Relaxed surfaces of Ga5Zr16N8Cd5 (R3m)

Miller indices refer to the conventional cell with roughly a = 6.6 Å, c = 92.5 Å. A slab's termination, or an adsorbate's site, needn't be the most stable one. Unless it was free, the lattice is the bulk crystal's, which may come from another functional.

A (0001) slab (10 Cd, 10 Ga, 16 N and 32 Zr atoms), relaxed in r2SCAN:
68
Lattice="6.5567 0 0 -3.2784 5.6783 0 0 0 43.513" pbc="T T F"
Cd 0 0 7.498
Cd -1.636 2.841 7.501
Cd 1.636 2.841 7.501
Cd 0 5.675 7.501
Zr 0 1.887 9.939
Zr 3.278 1.893 9.944
Zr -1.644 4.735 9.939
Zr 1.644 4.735 9.939
N 1.629 0.94 11.188
N 4.928 0.94 11.188
N 0 3.786 11.175
N 3.278 3.798 11.188
Zr -1.633 2.842 12.418
Zr 1.633 2.842 12.418
Zr 0 5.672 12.418
Zr 0 0 12.484
Cd 3.278 1.893 14.729
Ga 0 1.966 14.731
Ga -1.576 4.695 14.731
Ga 1.576 4.695 14.731
Zr 0 0 16.977
Zr -1.634 2.842 17.042
Zr 1.634 2.842 17.042
Zr 0 5.673 17.042
N 1.627 0.94 18.265
N 4.929 0.94 18.265
N 0 3.786 18.271
N 3.278 3.799 18.265
Zr 0 1.888 19.542
Zr 3.278 1.893 19.526
Zr -1.643 4.734 19.542
Zr 1.643 4.734 19.542
Ga 0 0 21.757
Ga 3.278 0.011 21.757
Ga 1.649 2.834 21.757
Ga 4.908 2.834 21.757
Zr 0 1.888 23.972
Zr 3.278 1.893 23.987
Zr -1.643 4.734 23.972
Zr 1.643 4.734 23.972
N 1.627 0.94 25.249
N 4.929 0.94 25.249
N 0 3.786 25.242
N 3.278 3.799 25.249
Zr 0 0 26.537
Zr -1.634 2.842 26.472
Zr 1.634 2.842 26.472
Zr 0 5.673 26.472
Cd 3.278 1.893 28.784
Ga 0 1.966 28.782
Ga -1.576 4.695 28.782
Ga 1.576 4.695 28.782
Zr 0 0 31.029
Zr -1.633 2.842 31.096
Zr 1.633 2.842 31.096
Zr 0 5.672 31.096
N 1.629 0.94 32.325
N 4.928 0.94 32.325
N 0 3.786 32.338
N 3.278 3.797 32.325
Zr 0 1.887 33.574
Zr 3.278 1.893 33.57
Zr -1.644 4.735 33.574
Zr 1.644 4.735 33.574
Cd 0 0 36.016
Cd -1.636 2.841 36.012
Cd 1.636 2.841 36.012
Cd 0 5.675 36.012

A (0001) slab with CO added as an adsorbate (1 C, 10 Cd, 10 Ga, 16 N, 1 O and 32 Zr atoms), relaxed in r2SCAN with the first 36 atoms held:
70
Lattice="6.5567 0 0 -3.2784 5.6783 0 0 0 43.513" pbc="T T F"
Cd 0 0 6.248
Cd -1.636 2.841 6.251
Cd 1.636 2.841 6.251
Cd 0 5.675 6.251
Zr 0 1.887 8.689
Zr 3.278 1.893 8.694
Zr -1.644 4.735 8.689
Zr 1.644 4.735 8.689
N 1.629 0.94 9.938
N 4.928 0.94 9.938
N 0 3.786 9.925
N 3.278 3.798 9.938
Zr 0 0 11.234
Zr -1.633 2.842 11.168
Zr 1.633 2.842 11.168
Zr 0 5.672 11.168
Cd 3.278 1.893 13.479
Ga 0 1.966 13.481
Ga -1.576 4.695 13.481
Ga 1.576 4.695 13.481
Zr 0 0 15.727
Zr -1.634 2.842 15.792
Zr 1.634 2.842 15.792
Zr 0 5.673 15.792
N 1.627 0.94 17.015
N 4.929 0.94 17.015
N 0 3.786 17.021
N 3.278 3.799 17.015
Zr 0 1.888 18.292
Zr 3.278 1.893 18.276
Zr -1.643 4.734 18.292
Zr 1.643 4.734 18.292
Ga 0 0 20.507
Ga 3.278 0.011 20.507
Ga 1.649 2.834 20.507
Ga 4.908 2.834 20.507
Zr 0 1.886 22.721
Zr 3.278 1.892 22.737
Zr -1.644 4.733 22.721
Zr 1.644 4.733 22.721
N 1.627 0.938 23.993
N 4.929 0.938 23.993
N 0 3.784 23.983
N 3.278 3.798 23.993
Zr -1.633 2.841 25.217
Zr 1.633 2.841 25.217
Zr 0 5.669 25.217
Zr 3.278 5.676 25.284
Cd 3.278 1.89 27.521
Ga 0 1.968 27.525
Ga -1.572 4.69 27.525
Ga 1.573 4.69 27.525
Zr -1.634 2.839 29.831
Zr 1.633 2.838 29.831
Zr -0.001 5.668 29.831
Zr 3.278 5.675 29.769
N 1.629 0.937 31.063
N 4.927 0.937 31.063
N 0 3.781 31.069
N 3.278 3.793 31.063
Zr 0 1.886 32.313
Zr 3.279 1.889 32.305
Zr -1.642 4.729 32.314
Zr 1.641 4.729 32.311
Cd -1.637 2.835 34.728
Cd 1.639 2.833 34.727
Cd -3.274 5.676 34.74
Cd 0 5.671 34.727
C 3.254 5.657 36.992
O 3.239 5.647 38.128

A (0001) slab with CO added as an adsorbate (1 C, 10 Cd, 10 Ga, 16 N, 1 O and 32 Zr atoms), relaxed in r2SCAN with the first 36 atoms held:
70
Lattice="6.5567 0 0 -3.2784 5.6783 0 0 0 43.513" pbc="T T F"
Cd 0 0 6.248
Cd -1.636 2.841 6.251
Cd 1.636 2.841 6.251
Cd 0 5.675 6.251
Zr 0 1.887 8.689
Zr 3.278 1.893 8.694
Zr -1.644 4.735 8.689
Zr 1.644 4.735 8.689
N 1.629 0.94 9.938
N 4.928 0.94 9.938
N 0 3.786 9.925
N 3.278 3.798 9.938
Zr 0 0 11.234
Zr -1.633 2.842 11.168
Zr 1.633 2.842 11.168
Zr 0 5.672 11.168
Cd 3.278 1.893 13.479
Ga 0 1.966 13.481
Ga -1.576 4.695 13.481
Ga 1.576 4.695 13.481
Zr 0 0 15.727
Zr -1.634 2.842 15.792
Zr 1.634 2.842 15.792
Zr 0 5.673 15.792
N 1.627 0.94 17.015
N 4.929 0.94 17.015
N 0 3.786 17.021
N 3.278 3.799 17.015
Zr 0 1.888 18.292
Zr 3.278 1.893 18.276
Zr -1.643 4.734 18.292
Zr 1.643 4.734 18.292
Ga 0 0 20.507
Ga 3.278 0.011 20.507
Ga 1.649 2.834 20.507
Ga 4.908 2.834 20.507
Zr 0 1.887 22.722
Zr 3.278 1.893 22.735
Zr -1.644 4.735 22.722
Zr 1.644 4.735 22.721
N 1.627 0.939 23.993
N 4.93 0.939 23.992
N 0 3.785 23.985
N 3.278 3.799 23.992
Zr -1.634 2.842 25.22
Zr 1.634 2.843 25.221
Zr 0 5.672 25.221
Zr 6.556 0 25.292
Cd 3.277 1.892 27.527
Ga 0.003 1.971 27.523
Ga -1.57 4.695 27.523
Ga 1.575 4.695 27.524
Zr -1.631 2.844 29.832
Zr 1.632 2.845 29.832
Zr 0.001 5.669 29.832
Zr 3.276 5.677 29.757
N 1.629 0.94 31.044
N 4.932 0.931 31.055
N 0 3.786 31.066
N 3.273 3.806 31.055
Zr 0.008 1.869 32.304
Zr 3.278 1.893 32.262
Zr 1.644 4.735 32.341
Zr -1.656 4.751 32.304
Cd -1.565 2.882 34.701
Cd 1.549 2.857 34.773
Cd -0.03 5.591 34.773
Cd 3.247 5.66 34.76
C 2.267 1.309 36.576
O 2.245 1.296 37.724

A (0001) slab with CO added as an adsorbate (1 C, 10 Cd, 10 Ga, 16 N, 1 O and 32 Zr atoms), relaxed in r2SCAN with the first 36 atoms held:
70
Lattice="6.5567 0 0 -3.2784 5.6783 0 0 0 43.513" pbc="T T F"
Cd 0 0 6.248
Cd -1.636 2.841 6.251
Cd 1.636 2.841 6.251
Cd 0 5.675 6.251
Zr 0 1.887 8.689
Zr 3.278 1.893 8.694
Zr -1.644 4.735 8.689
Zr 1.644 4.735 8.689
N 1.629 0.94 9.938
N 4.928 0.94 9.938
N 0 3.786 9.925
N 3.278 3.798 9.938
Zr 0 0 11.234
Zr -1.633 2.842 11.168
Zr 1.633 2.842 11.168
Zr 0 5.672 11.168
Cd 3.278 1.893 13.479
Ga 0 1.966 13.481
Ga -1.576 4.695 13.481
Ga 1.576 4.695 13.481
Zr 0 0 15.727
Zr -1.634 2.842 15.792
Zr 1.634 2.842 15.792
Zr 0 5.673 15.792
N 1.627 0.94 17.015
N 4.929 0.94 17.015
N 0 3.786 17.021
N 3.278 3.799 17.015
Zr 0 1.888 18.292
Zr 3.278 1.893 18.276
Zr -1.643 4.734 18.292
Zr 1.643 4.734 18.292
Ga 0 0 20.507
Ga 3.278 0.011 20.507
Ga 1.649 2.834 20.507
Ga 4.908 2.834 20.507
Zr 0 1.887 22.721
Zr 3.278 1.893 22.735
Zr -1.644 4.735 22.721
Zr 1.644 4.735 22.721
N 1.626 0.939 23.992
N 4.931 0.939 23.992
N 0 3.786 23.985
N 3.278 3.801 23.992
Zr -1.634 2.842 25.221
Zr 1.634 2.842 25.221
Zr 0 5.672 25.221
Zr 0 0 25.294
Cd 3.278 1.893 27.528
Ga 0 1.987 27.52
Ga -1.557 4.685 27.52
Ga 1.557 4.685 27.52
Zr 0 0 29.75
Zr -1.637 2.84 29.832
Zr 1.637 2.84 29.832
Zr 0 5.676 29.832
N 1.636 0.945 31.058
N 4.92 0.945 31.058
N 0 3.786 31.056
N 3.278 3.789 31.058
Zr 0 1.897 32.281
Zr -1.635 4.73 32.281
Zr 1.635 4.73 32.281
Zr 3.278 1.893 32.362
Cd 0 0 34.675
Cd 3.278 0.011 34.772
Cd 1.649 2.834 34.772
Cd 4.908 2.834 34.772
C 0 3.786 36.482
O 0 3.786 37.637
